Relaxed surfaces of SO4Ba (P4/nmm)

Miller indices refer to the conventional cell with roughly a = 6.3 Å, c = 4.1 Å. A slab's termination, or an adsorbate's site, needn't be the most stable one. Unless it was free, the lattice is the bulk crystal's, which may come from another functional.

A (211) slab (10 Ba, 40 O and 10 S atoms), relaxed in r2SCAN+rVV10 with the first 24 atoms held:
60
Lattice="7.6184 0 0 3.1186 9.4453 0 0 0 28.2363" pbc="T T F"
O 3.418 8.539 12.381
S 4.895 8.508 12.353
O 4.006 2.2 12.548
O 1.644 4.061 12.606
Ba 8.332 8.931 12.742
O 5.35 7.167 12.773
Ba 6.392 4.642 13.141
O 9.374 6.406 13.11
O 2.343 0.067 13.277
O 7.6 1.928 13.335
O 3.687 5.034 13.502
S 2.211 5.065 13.53
S 7.145 1.621 14.706
O 5.668 1.651 14.734
O 1.756 4.757 14.901
O 7.012 6.618 14.959
O 7.6 0.28 15.127
Ba 2.964 2.043 15.095
Ba 4.142 7.199 15.494
O 7.124 8.963 15.463
O 7.712 2.625 15.63
O 5.35 4.485 15.688
S 7.579 7.622 15.883
O 9.056 7.592 15.855
O 9.449 9.316 7.739
O 0.937 0.741 8.398
O 7.016 6.31 8.482
O 3.603 7.831 8.524
Ba 6.744 8.909 8.57
S 10.588 9.178 8.654
O 8.368 4.855 9.922
S 7.377 5.959 9.864
O 10.118 9.377 10.053
O 4.241 1.18 10.398
O 3.632 3.505 10.528
Ba 3.225 6.223 10.548
O 8.026 7.175 10.486
O 6.159 5.602 10.622
Ba 0.948 2.116 10.771
O 5.353 8.779 10.973
S 4.447 2.442 11.148
O 5.885 2.79 11.154
O 3.471 3.896 17.083
S 4.908 4.243 17.088
O 7.121 7.351 17.263
Ba 8.408 4.569 17.465
O 3.196 1.083 17.614
Ba 6.13 0.462 17.689
O 5.723 3.181 17.709
O 5.114 5.505 17.839
O 4.448 8.955 17.75
O 2.356 6.753 18.183
O 0.988 1.83 18.314
S 1.979 0.726 18.372
S 9.505 6.953 19.582
Ba 5.73 7.222 19.666
O 8.872 8.3 19.712
O 2.339 0.375 19.754
O 8.419 5.944 19.838
O 3.025 6.815 20.497
